Relaxed structures: Fd-3m Ge(100) on Fd-3m ZnGa2O4(100)

2 cells of Ge(100) on 1 of ZnGa2O4(100), with [010] along [011]; the film is strained by +4.0% and +4.0% in the plane and −3.6% along its normal. The learned potential PET-MAD placed the film on the substrate, for up to three pairs of terminations. DFT then relaxed up to 6 Å on each side of the interface, with the rest of the substrate held and the rest of the film rigid, and the same atoms of each slab alone.

The interface (Ga18Ge32H4O36Zn9), relaxed in r2SCAN+rVV10:
99
Lattice="5.8848 0 0 0 5.8848 0 0 0 56" pbc="T T F"
O 1.43 2.676 7.082
O 4.224 3.878 7.102
Ga 5.842 3.439 7.445
Zn 2.922 2.997 8.138
O 5.827 1.24 9.24
O 0.058 4.543 9.191
Ga 1.42 0.058 9.443
O 2.95 1.308 9.364
O 2.896 4.616 9.446
Ga 4.431 5.833 9.388
Zn 0.006 2.873 10.369
O 4.273 5.873 11.348
O 1.605 0.027 11.376
Ga 2.963 1.48 11.401
Ga 2.927 4.418 11.419
O 1.61 2.937 11.498
O 4.279 2.945 11.495
Zn 5.872 0.001 12.484
O 2.942 1.605 13.396
O 2.942 4.279 13.396
Ga 1.471 2.942 13.491
Ga 4.414 2.942 13.491
O 0 1.605 13.586
O 0 4.279 13.586
Zn 2.942 0 14.531
O 1.337 2.942 15.476
O 4.548 2.942 15.476
Ga 0 1.471 15.571
Ga 0 4.414 15.571
O 1.337 0 15.666
O 4.548 0 15.666
Zn 2.942 2.942 16.611
O 0 1.337 17.557
O 0 4.548 17.557
Ga 1.471 0 17.652
Ga 4.414 0 17.652
O 2.942 1.337 17.747
O 2.942 4.548 17.747
Zn 0 2.942 18.692
O 1.605 0 19.637
O 4.279 0 19.637
Ga 2.942 1.471 19.732
Ga 2.942 4.414 19.732
O 1.605 2.942 19.827
O 4.279 2.942 19.827
Zn 5.884 5.867 20.753
O 2.945 1.61 21.737
O 2.945 4.281 21.739
O 0.021 1.607 21.848
Ga 4.422 2.946 21.801
Ga 1.472 2.956 21.8
O 0.01 4.278 21.9
Zn 2.981 0.002 22.928
Ga 0.011 1.39 23.776
O 1.254 2.926 23.802
O 4.601 2.909 23.8
O 4.642 0.01 23.942
Ga 5.855 4.455 23.891
O 1.37 5.874 24.129
Zn 2.933 2.896 24.77
O 2.636 1.624 26.226
O 3.01 4.248 26.155
Ga 1.862 5.795 26.193
Ge 5.681 5.14 27.314
Ge 3.077 2.908 27.538
Ge 4.735 1.242 28.647
Ge 1.49 4.222 28.927
Ge 3.145 5.705 30.105
Ge 0.173 2.644 30.252
Ge 4.572 4.182 31.532
Ge 1.675 1.203 31.574
Ge 3.119 2.697 32.926
Ge 0.177 5.64 32.926
Ge 4.59 1.226 34.289
Ge 1.648 4.169 34.289
Ge 0.177 2.697 35.652
Ge 3.119 5.64 35.652
Ge 1.648 1.226 37.015
Ge 4.59 4.169 37.015
Ge 3.119 2.697 38.378
Ge 0.177 5.64 38.378
Ge 4.59 1.226 39.741
Ge 1.648 4.169 39.741
Ge 0.177 2.697 41.104
Ge 3.119 5.64 41.104
Ge 1.648 1.226 42.467
Ge 4.59 4.169 42.467
Ge 3.119 2.699 43.834
Ge 0.176 5.641 43.834
Ge 4.59 1.227 45.207
Ge 1.647 4.17 45.207
Ge 0.174 2.701 46.566
Ge 3.116 5.644 46.566
Ge 1.654 1.238 47.893
Ge 4.597 4.181 47.893
H 0.813 0.392 48.84
H 2.518 2.098 48.808
H 3.755 3.334 48.84
H 5.461 5.04 48.808

The strained slab of Fd-3m Ge(100) alone (Ge32H4), relaxed in r2SCAN+rVV10:
36
Lattice="5.8848 0 0 0 5.8848 0 0 0 35.84" pbc="T T F"
Ge 4.524 1.912 7.133
Ge 2.785 3.653 7.919
Ge 3.608 0.024 8.632
Ge 0.529 2.827 8.631
Ge 2.024 1.342 10.062
Ge 5.088 4.405 10.062
Ge 3.539 2.89 11.389
Ge 0.585 5.844 11.508
Ge 5.003 1.421 12.82
Ge 2.061 4.363 12.82
Ge 0.59 2.892 14.183
Ge 3.532 5.835 14.183
Ge 2.061 1.421 15.546
Ge 5.003 4.363 15.546
Ge 3.532 2.892 16.909
Ge 0.59 5.835 16.909
Ge 5.003 1.421 18.272
Ge 2.061 4.363 18.272
Ge 0.59 2.892 19.635
Ge 3.532 5.835 19.635
Ge 2.061 1.421 20.998
Ge 5.003 4.363 20.998
Ge 3.532 2.892 22.361
Ge 0.59 5.835 22.361
Ge 5.003 1.419 23.728
Ge 2.061 4.362 23.728
Ge 0.589 2.891 25.101
Ge 3.532 5.833 25.101
Ge 2.058 1.417 26.46
Ge 5 4.359 26.46
Ge 3.539 2.88 27.787
Ge 0.596 5.822 27.787
H 5.639 0.784 28.735
H 4.402 2.02 28.702
H 2.697 3.727 28.735
H 1.46 4.963 28.702
